Relaxed point defects in CaSb (P63/mmc)

Each is one defect in a periodic cell, named by the atoms that it adds and removes. Nearby atoms may have rearranged, and its site needn't be the most stable one. Unless it was free, the lattice is the bulk crystal's, which may come from another functional.

One Ca vacancy (Ca23Sb24), relaxed in r2SCAN:
47
Lattice="-9.73 0 0 4.865 -8.4264 0 0 0 19.0017" pbc="T T T"
Sb -4.865 -8.419 0.155
Sb -7.291 -4.217 0.155
Sb -2.439 -4.217 0.155
Ca 0 -5.693 1.583
Ca -7.232 -1.367 1.583
Ca -2.498 -1.367 1.583
Sb -4.865 -8.419 3.012
Sb -7.291 -4.217 3.012
Sb -2.439 -4.217 3.012
Sb -4.865 0 3.291
Ca -2.529 -6.966 4.685
Ca 2.529 -6.966 4.685
Ca -4.865 -2.92 4.685
Ca 0 -2.809 4.699
Sb -4.865 0 6.165
Sb -2.425 -4.209 6.422
Sb 2.425 -4.209 6.422
Sb 0 -0.009 6.422
Ca 0 -5.713 7.891
Ca -4.865 -5.618 7.9
Ca -7.215 -1.357 7.891
Ca -2.515 -1.357 7.891
Sb -2.415 -4.203 9.372
Sb 2.415 -4.203 9.372
Sb 0 -0.021 9.372
Sb -4.865 0 9.64
Ca -2.514 -6.975 11.084
Ca 2.514 -6.975 11.084
Ca -4.865 -2.903 11.084
Ca 0 -2.809 11.084
Sb -4.865 0 12.529
Sb -2.415 -4.203 12.797
Sb 2.415 -4.203 12.797
Sb 0 -0.021 12.797
Ca 0 -5.713 14.277
Ca -4.865 -5.618 14.269
Ca -7.215 -1.357 14.277
Ca -2.515 -1.357 14.277
Sb -2.425 -4.209 15.747
Sb 2.425 -4.209 15.747
Sb 0 -0.009 15.747
Sb -4.865 0 16.004
Ca -2.529 -6.966 17.484
Ca 2.529 -6.966 17.484
Ca -4.865 -2.92 17.484
Ca 0 -2.809 17.47
Sb -4.865 0 18.878

One Sb vacancy (Ca24Sb23), relaxed in r2SCAN:
47
Lattice="-9.73 0 0 4.865 -8.4264 0 0 0 19.0017" pbc="T T T"
Sb -2.433 -4.213 0
Sb 2.433 -4.213 0
Sb -4.865 0 0
Ca 0 -5.618 1.603
Ca -4.865 -5.472 1.701
Ca -7.171 -1.477 1.701
Ca -2.559 -1.477 1.701
Sb 0 0 2.981
Sb 0 -8.415 3.22
Sb -2.422 -4.219 3.22
Sb 2.422 -4.219 3.22
Ca -2.432 -7.022 4.74
Ca 2.432 -7.022 4.74
Ca 0 -2.809 4.74
Ca -4.865 -2.809 4.825
Sb 0 0 6.247
Sb 0 -8.417 6.358
Sb -2.425 -4.218 6.358
Sb 2.425 -4.218 6.358
Ca -4.865 -5.619 7.916
Ca 0 -5.618 7.927
Ca -7.299 -1.404 7.916
Ca -2.431 -1.404 7.916
Sb -2.433 -4.213 9.501
Sb 2.433 -4.213 9.501
Sb -4.865 0 9.501
Sb 0 0 9.501
Ca -2.434 -7.023 11.086
Ca 2.434 -7.023 11.086
Ca -4.865 -2.809 11.075
Ca 0 -2.807 11.086
Sb -7.29 -4.209 12.644
Sb -2.44 -4.209 12.644
Sb -4.865 -0.009 12.644
Sb 0 0 12.754
Ca 0 -5.618 14.177
Ca -4.865 -5.617 14.262
Ca -7.297 -1.405 14.262
Ca -2.433 -1.405 14.262
Sb -7.287 -4.207 15.782
Sb -2.443 -4.207 15.782
Sb -4.865 -0.012 15.782
Sb 0 0 16.02
Ca -2.306 -6.949 17.301
Ca 2.306 -6.949 17.301
Ca 0 -2.955 17.301
Ca -4.865 -2.809 17.398
